Relaxed structures from a DFT study of HCl adsorbed on Si-terminated C54-TiSi2(111) precovered with 7.3 Cl per nm²

They can include metastable forms and reference structures, such as a clean host or a free molecule. Learned potentials proposed many of the starting structures, and made any amorphous part.

A slab (Cl11HSi48Ti24), relaxed in rev-vdW-DF2 with the first 30 atoms held:
84
Lattice="11.8869 0 0 -3.2621 11.4608 0 0 0 25" pbc="T T F"
Si 0.07 2.651 6
Si 6.014 2.651 6
Si 2.945 6.471 6
Si 8.889 6.471 6
Si -0.123 10.292 6
Si 5.82 10.292 6
Si 3.042 1.896 6.934
Si 8.986 1.896 6.934
Si -0.026 5.716 6.934
Si 5.917 5.716 6.934
Si 2.849 9.536 6.934
Si 8.792 9.536 6.934
Ti 5.072 0.384 7.256
Ti 11.016 0.384 7.256
Ti 2.004 4.204 7.256
Ti 7.947 4.204 7.256
Ti -1.065 8.024 7.256
Ti 4.879 8.024 7.256
Ti -0.968 3.448 8.19
Ti 4.975 3.448 8.19
Ti 1.907 7.269 8.19
Ti 7.85 7.269 8.19
Ti -1.162 11.089 8.19
Ti 4.782 11.089 8.19
Si 1.062 1.936 8.512
Si 7.005 1.936 8.512
Si 3.937 5.757 8.512
Si 9.88 5.757 8.512
Si 0.868 9.577 8.512
Si 6.812 9.577 8.512
Si 3.964 1.199 9.445
Si 9.902 1.184 9.427
Si 6.887 5.028 9.427
Si 3.799 8.871 9.441
Si 0.976 5.035 9.464
Si -2.135 8.824 9.464
Si 2.914 3.456 9.715
Si 8.864 3.462 9.707
Si -0.133 7.246 9.723
Si 5.77 7.293 9.697
Si 2.711 11.11 9.684
Si 8.634 11.086 9.727
Si -0.007 2.665 10.509
Si 5.896 2.693 10.517
Si -0.28 10.301 10.575
Si 5.718 10.321 10.639
Si 2.89 6.588 10.671
Si 8.899 6.511 10.799
Ti 4.863 4.994 11.018
Ti 7.714 8.755 11.036
Ti 1.761 8.86 11.046
Ti 7.918 1.181 11.079
Ti -1.018 4.925 11.105
Ti 2.027 1.149 11.208
Ti 4.858 0.369 11.862
Si 6.77 6.381 11.914
Ti -1.096 8.03 11.925
Ti 10.887 0.305 12.008
Ti 7.837 4.102 11.965
Ti 1.969 4.235 11.989
Ti 4.79 8.092 11.955
Si 9.891 2.636 12.099
Si 3.972 2.797 12.096
Si 0.93 6.52 12.126
Si 3.647 10.379 12.1
Si -2.303 10.197 12.191
Si 0.28 2.435 12.868
Si 6.221 2.371 12.883
Si 0.427 9.621 13.214
Si 10.092 5.406 13.341
Si 3.688 5.626 13.286
Si 5.582 10.871 13.251
Cl 6.859 7.925 13.531
Cl 3.068 0.385 13.563
Cl 3.559 7.668 14.098
Cl 8.683 10.82 14.205
Cl -1.806 7.341 14.312
Cl 8.387 4.548 14.425
Cl 1.227 3.514 14.524
Cl 4.599 4.912 15.094
Cl 0.936 9.392 15.235
Cl 5.272 11.017 15.335
H 5.115 2.763 15.818
Cl 5.85 1.696 15.973

A slab (Cl11HSi48Ti24), relaxed in rev-vdW-DF2 with the first 30 atoms held:
84
Lattice="11.8869 0 0 -3.2621 11.4608 0 0 0 25" pbc="T T F"
Si 0.07 2.651 6
Si 6.014 2.651 6
Si 2.945 6.471 6
Si 8.889 6.471 6
Si -0.123 10.292 6
Si 5.82 10.292 6
Si 3.042 1.896 6.934
Si 8.986 1.896 6.934
Si -0.026 5.716 6.934
Si 5.917 5.716 6.934
Si 2.849 9.536 6.934
Si 8.792 9.536 6.934
Ti 5.072 0.384 7.256
Ti 11.016 0.384 7.256
Ti 2.004 4.204 7.256
Ti 7.947 4.204 7.256
Ti -1.065 8.024 7.256
Ti 4.879 8.024 7.256
Ti -0.968 3.448 8.19
Ti 4.975 3.448 8.19
Ti 1.907 7.269 8.19
Ti 7.85 7.269 8.19
Ti -1.162 11.089 8.19
Ti 4.782 11.089 8.19
Si 1.062 1.936 8.512
Si 7.005 1.936 8.512
Si 3.937 5.757 8.512
Si 9.88 5.757 8.512
Si 0.868 9.577 8.512
Si 6.812 9.577 8.512
Si 3.994 1.189 9.446
Si 0.936 4.995 9.402
Si 6.868 5.021 9.43
Si 3.84 8.838 9.445
Si 9.919 1.213 9.478
Si -2.133 8.844 9.453
Si 2.9 3.432 9.714
Si 8.867 3.483 9.713
Si -0.142 7.283 9.703
Si 5.804 7.252 9.727
Si 2.718 11.075 9.709
Si 8.675 11.116 9.706
Si 5.906 2.634 10.537
Si 2.844 6.51 10.514
Si 5.689 10.362 10.594
Si -0.015 2.7 10.729
Si 8.806 6.541 10.7
Si -0.191 10.339 10.68
Ti 1.993 1.143 11.037
Ti -1.007 5.064 10.976
Ti 1.808 8.783 11.041
Ti 7.686 8.845 11.043
Ti 4.872 4.941 11.08
Ti 7.947 1.178 11.267
Ti 10.861 0.383 11.874
Ti 7.725 4.164 11.87
Ti 4.936 0.311 11.968
Ti 1.929 4.154 11.996
Ti -1.157 7.955 11.969
Ti 4.842 8.035 11.971
Si -2.217 10.211 12.036
Si 6.844 6.496 12.128
Si 3.711 10.261 12.084
Si 9.885 2.891 12.248
Si 0.931 6.502 12.175
Si 3.968 2.65 12.27
Si 3.244 6.191 12.849
Si 6.249 2.427 13.096
Si 9.51 5.423 13.057
Si 6.422 9.606 13.214
Si 0.599 9.279 13.319
Si -0.234 3.969 13.38
Cl 0.914 0.513 13.487
Cl 9.099 0.374 13.623
Cl 2.862 3.205 14.211
Cl -2.064 7.269 14.208
Cl 0.718 11.334 14.17
Cl 4.285 7.236 14.433
Cl 1.223 8.394 15.128
Cl 6.449 2.154 15.222
Cl 7.127 9.322 15.16
Cl -0.355 4.444 15.436
H 6.918 4.314 15.821
Cl 7.185 5.576 16.033

A slab (Cl11HSi48Ti24), relaxed in rev-vdW-DF2 with the first 30 atoms held:
84
Lattice="11.8869 0 0 -3.2621 11.4608 0 0 0 25" pbc="T T F"
Si 0.07 2.651 6
Si 6.014 2.651 6
Si 2.945 6.471 6
Si 8.889 6.471 6
Si -0.123 10.292 6
Si 5.82 10.292 6
Si 3.042 1.896 6.934
Si 8.986 1.896 6.934
Si -0.026 5.716 6.934
Si 5.917 5.716 6.934
Si 2.849 9.536 6.934
Si 8.792 9.536 6.934
Ti 5.072 0.384 7.256
Ti 11.016 0.384 7.256
Ti 2.004 4.204 7.256
Ti 7.947 4.204 7.256
Ti -1.065 8.024 7.256
Ti 4.879 8.024 7.256
Ti -0.968 3.448 8.19
Ti 4.975 3.448 8.19
Ti 1.907 7.269 8.19
Ti 7.85 7.269 8.19
Ti -1.162 11.089 8.19
Ti 4.782 11.089 8.19
Si 1.062 1.936 8.512
Si 7.005 1.936 8.512
Si 3.937 5.757 8.512
Si 9.88 5.757 8.512
Si 0.868 9.577 8.512
Si 6.812 9.577 8.512
Si 9.917 1.186 9.438
Si 6.888 5.026 9.423
Si 3.812 8.844 9.442
Si 3.976 1.194 9.459
Si 0.977 5.025 9.459
Si -2.123 8.827 9.452
Si 2.945 3.455 9.743
Si 8.857 3.469 9.708
Si -0.13 7.244 9.735
Si 5.789 7.26 9.695
Si 2.739 11.082 9.713
Si 8.661 11.086 9.713
Si 0.016 2.679 10.538
Si 5.889 2.705 10.545
Si -0.259 10.306 10.588
Si 2.863 6.54 10.652
Si 5.702 10.344 10.668
Si 8.872 6.504 10.836
Ti 7.902 1.203 11.038
Ti 4.882 5.008 10.993
Ti 1.781 8.846 11.049
Ti 7.702 8.788 11.016
Ti -1.026 4.944 11.082
Ti 2.033 1.156 11.217
Ti 4.925 0.345 11.89
Ti -1.1 8.027 11.949
Ti 4.726 8.021 11.933
Ti 10.875 0.32 11.973
Ti 7.769 4.12 11.969
Ti 1.979 4.182 12.006
Si 6.756 6.505 12.008
Si 9.888 2.688 12.052
Si 0.942 6.497 12.14
Si -2.274 10.235 12.073
Si 3.755 10.389 12.138
Si 4.111 2.818 12.195
Si 0.293 2.344 12.896
Si 6.337 2.268 13.089
Si 0.44 9.625 13.201
Si 10.05 5.394 13.312
Si 3.688 5.547 13.323
Si 6.435 9.372 13.278
Cl 3.104 0.389 13.585
Cl 3.597 7.598 14.106
Cl 6.479 11.422 14.142
Cl -1.754 7.316 14.313
Cl 8.357 4.586 14.422
Cl 1.209 3.481 14.493
Cl 6.536 1.623 15.096
Cl 4.579 4.775 15.065
Cl 7.07 8.451 15.065
Cl 1.013 9.449 15.244
H 0.925 7.338 16.152
Cl 0.977 6.154 16.695

A slab (Cl11HSi48Ti24), relaxed in rev-vdW-DF2 with the first 30 atoms held:
84
Lattice="11.8869 0 0 -3.2621 11.4608 0 0 0 25" pbc="T T F"
Si 0.07 2.651 6
Si 6.014 2.651 6
Si 2.945 6.471 6
Si 8.889 6.471 6
Si -0.123 10.292 6
Si 5.82 10.292 6
Si 3.042 1.896 6.934
Si 8.986 1.896 6.934
Si -0.026 5.716 6.934
Si 5.917 5.716 6.934
Si 2.849 9.536 6.934
Si 8.792 9.536 6.934
Ti 5.072 0.384 7.256
Ti 11.016 0.384 7.256
Ti 2.004 4.204 7.256
Ti 7.947 4.204 7.256
Ti -1.065 8.024 7.256
Ti 4.879 8.024 7.256
Ti -0.968 3.448 8.19
Ti 4.975 3.448 8.19
Ti 1.907 7.269 8.19
Ti 7.85 7.269 8.19
Ti -1.162 11.089 8.19
Ti 4.782 11.089 8.19
Si 1.062 1.936 8.512
Si 7.005 1.936 8.512
Si 3.937 5.757 8.512
Si 9.88 5.757 8.512
Si 0.868 9.577 8.512
Si 6.812 9.577 8.512
Si 4.004 1.2 9.441
Si 0.881 5.005 9.41
Si 6.824 5.029 9.414
Si 3.816 8.849 9.441
Si 9.888 1.235 9.458
Si -2.113 8.868 9.473
Si 2.89 3.457 9.7
Si 8.846 3.511 9.743
Si -0.133 7.266 9.723
Si 5.793 7.284 9.715
Si 2.72 11.079 9.703
Si 8.633 11.11 9.722
Si 2.815 6.488 10.5
Si 8.764 6.565 10.476
Si 0.004 2.684 10.627
Si 5.955 2.697 10.55
Si 5.705 10.343 10.616
Si -0.199 10.341 10.655
Ti 2.033 1.174 11.016
Ti -1.088 5.015 11.097
Ti 4.871 4.97 11.094
Ti 1.799 8.763 11.053
Ti 7.737 8.837 11.096
Ti 7.957 1.15 11.262
Ti 4.914 0.318 11.938
Ti -1.105 8.055 11.949
Ti 10.89 0.401 11.974
Ti 1.909 4.139 11.977
Ti 4.778 8.029 11.951
Si 9.875 2.787 12.06
Ti 7.8 4.194 12.111
Si 6.807 6.552 12.135
Si 3.683 10.261 12.094
Si 3.969 2.689 12.242
Si 0.856 6.478 12.191
Si -2.207 10.297 12.156
Si 3.158 6.235 12.844
Si 9.114 6.329 12.803
Si 6.216 2.323 13.043
Si -0.072 3.15 13.25
Si 6.362 9.558 13.223
Si 0.594 9.354 13.321
Cl 9.056 0.339 13.661
Cl 0.579 0.063 13.981
Cl 0.554 11.416 14.095
Cl 2.953 3.259 14.23
Cl 4.296 7.129 14.46
Cl -1.857 7.295 14.493
Cl 8.166 4.3 14.773
Cl 1.346 8.566 15.12
Cl 6.307 1.834 15.245
H 7.41 3.215 15.237
Cl 6.98 9.167 15.179
Cl -0.348 3.308 15.329

A slab (Cl10Si48Ti24), relaxed in rev-vdW-DF2 with the first 30 atoms held:
82
Lattice="11.8869 0 0 -3.2621 11.4608 0 0 0 25" pbc="T T F"
Si 0.07 2.651 6
Si 6.014 2.651 6
Si 2.945 6.471 6
Si 8.889 6.471 6
Si -0.123 10.292 6
Si 5.82 10.292 6
Si 3.042 1.896 6.934
Si 8.986 1.896 6.934
Si -0.026 5.716 6.934
Si 5.917 5.716 6.934
Si 2.849 9.536 6.934
Si 8.792 9.536 6.934
Ti 5.072 0.384 7.256
Ti 11.016 0.384 7.256
Ti 2.004 4.204 7.256
Ti 7.947 4.204 7.256
Ti -1.065 8.024 7.256
Ti 4.879 8.024 7.256
Ti -0.968 3.448 8.19
Ti 4.975 3.448 8.19
Ti 1.907 7.269 8.19
Ti 7.85 7.269 8.19
Ti -1.162 11.089 8.19
Ti 4.782 11.089 8.19
Si 1.062 1.936 8.512
Si 7.005 1.936 8.512
Si 3.937 5.757 8.512
Si 9.88 5.757 8.512
Si 0.868 9.577 8.512
Si 6.812 9.577 8.512
Si 3.965 1.197 9.448
Si 9.907 1.178 9.427
Si 6.889 5.031 9.427
Si 3.798 8.865 9.439
Si 0.974 5.034 9.462
Si -2.129 8.822 9.461
Si 2.911 3.456 9.711
Si 8.862 3.46 9.701
Si -0.13 7.246 9.726
Si 5.772 7.293 9.695
Si 2.718 11.108 9.695
Si 8.634 11.081 9.725
Si -0.01 2.661 10.508
Si 5.897 2.7 10.519
Si -0.278 10.302 10.574
Si 2.884 6.585 10.672
Si 5.718 10.32 10.677
Si 8.901 6.511 10.794
Ti 7.912 1.192 11.042
Ti 4.862 4.998 11.021
Ti 7.715 8.751 11.019
Ti -1.019 4.923 11.104
Ti 1.766 8.867 11.053
Ti 2.022 1.147 11.208
Ti 4.855 0.367 11.868
Si 6.774 6.387 11.913
Ti -1.098 8.028 11.925
Ti 4.777 8.069 11.946
Ti 10.887 0.307 12.007
Ti 7.839 4.109 11.956
Ti 1.958 4.234 11.982
Si 9.876 2.627 12.095
Si 3.958 2.795 12.079
Si 0.93 6.522 12.131
Si 3.674 10.392 12.135
Si -2.304 10.193 12.186
Si 0.267 2.435 12.866
Si 6.222 2.375 12.876
Si 0.425 9.618 13.215
Si 10.08 5.4 13.336
Si 3.698 5.586 13.307
Si 5.518 11.133 13.307
Cl 6.855 7.994 13.482
Cl 3.063 0.381 13.57
Cl 3.584 7.635 14.11
Cl 8.671 10.811 14.2
Cl -1.823 7.337 14.305
Cl 8.385 4.535 14.426
Cl 1.208 3.513 14.517
Cl 4.582 4.793 15.056
Cl 0.941 9.38 15.234
Cl 8.336 0.312 15.275
